Relaxed surfaces of TmMoO4Br (C2/m)

Miller indices refer to the conventional cell with roughly a = 10.2 Å, b = 7.2 Å, c = 7.0 Å, beta = 107.0°. A slab's termination, or an adsorbate's site, needn't be the most stable one. Unless it was free, the lattice is the bulk crystal's, which may come from another functional.

A (001) slab with CO added as an adsorbate (4 Br, 1 C, 4 Mo, 17 O and 4 Tm atoms), relaxed in r2SCAN with the first 7 atoms held:
30
Lattice="6.2765 0 0 -2.2662 5.8531 0 0 0 28.764" pbc="T T F"
O 4.466 1.238 6.544
Br -0.987 4.973 8.109
Mo 4.324 1.334 8.21
O 2.879 2.322 8.587
O -0.375 1.907 8.943
O 2.094 5.508 8.943
Tm 1.157 3.505 9.308
Tm 6.128 0.098 10.546
O 1.42 1.681 10.931
O 2.953 3.917 10.928
O 4.326 1.335 11.13
Br -0.182 4.426 11.528
Mo 2.948 2.278 11.656
O 6.082 0.131 12.871
O 2.895 2.318 13.392
Mo 6.035 0.167 14.609
Br 0.621 3.875 14.776
O 4.653 1.113 15.132
O 1.287 0.769 15.326
O 3.761 4.38 15.332
Tm 2.855 2.348 15.691
Tm -0.725 4.801 17.015
O 3.07 0.542 17.33
O 4.625 2.797 17.334
O 6.066 0.153 17.613
Mo 4.64 1.123 18.048
Br 1.501 3.29 18.157
C -0.828 4.871 19.634
O 4.538 1.191 19.728
O -0.896 4.923 20.752

A (001) slab with H2O added as an adsorbate (4 Br, 2 H, 4 Mo, 17 O and 4 Tm atoms), relaxed in r2SCAN with the first 7 atoms held:
31
Lattice="6.2765 0 0 -2.2662 5.8531 0 0 0 28.764" pbc="T T F"
O 4.466 1.238 6.544
Br -0.987 4.973 8.109
Mo 4.324 1.334 8.21
O 2.879 2.322 8.587
O -0.375 1.907 8.943
O 2.094 5.508 8.943
Tm 1.157 3.505 9.308
Tm 6.132 0.099 10.547
O 1.424 1.682 10.928
O 2.961 3.917 10.916
O 4.33 1.336 11.137
Br -0.173 4.424 11.534
Mo 2.951 2.282 11.651
O 6.088 0.114 12.867
O 2.887 2.343 13.386
Mo 6.038 0.18 14.606
Br 0.618 3.912 14.816
O 4.671 1.159 15.105
O 1.279 0.801 15.312
O 3.756 4.405 15.366
Tm 2.856 2.367 15.67
Tm -0.745 4.816 17.073
O 3.088 0.553 17.246
O 4.606 2.815 17.371
O 6.053 0.198 17.623
Mo 4.605 1.133 18.043
Br 1.496 3.269 18.186
O -0.709 5.128 19.395
H 1.069 0.051 19.696
O 4.426 1.097 19.729
H 0.139 5.122 19.856

A (001) slab (4 Br, 4 Mo, 16 O and 4 Tm atoms), relaxed in r2SCAN with the first 7 atoms held:
28
Lattice="6.2765 0 0 -2.2662 5.8531 0 0 0 28.764" pbc="T T F"
O 4.466 1.238 6.544
Br -0.987 4.973 8.109
Mo 4.324 1.334 8.21
O 2.879 2.322 8.587
O -0.375 1.907 8.943
O 2.094 5.508 8.943
Tm 1.157 3.505 9.308
Tm 6.126 0.101 10.543
O 1.417 1.686 10.936
O 2.952 3.919 10.934
O 4.323 1.339 11.129
Br -0.186 4.432 11.521
Mo 2.947 2.28 11.663
O 6.081 0.136 12.863
O 2.901 2.314 13.401
Mo 6.035 0.17 14.601
Br 0.626 3.872 14.745
O 4.659 1.111 15.135
O 1.287 0.765 15.328
O 3.764 4.384 15.33
Tm 2.856 2.35 15.721
Tm -0.717 4.799 16.957
O 3.077 0.547 17.321
O 4.621 2.794 17.321
O 6.104 0.127 17.679
Mo 4.658 1.116 18.052
Br 1.426 3.336 18.161
O 4.515 1.214 19.718
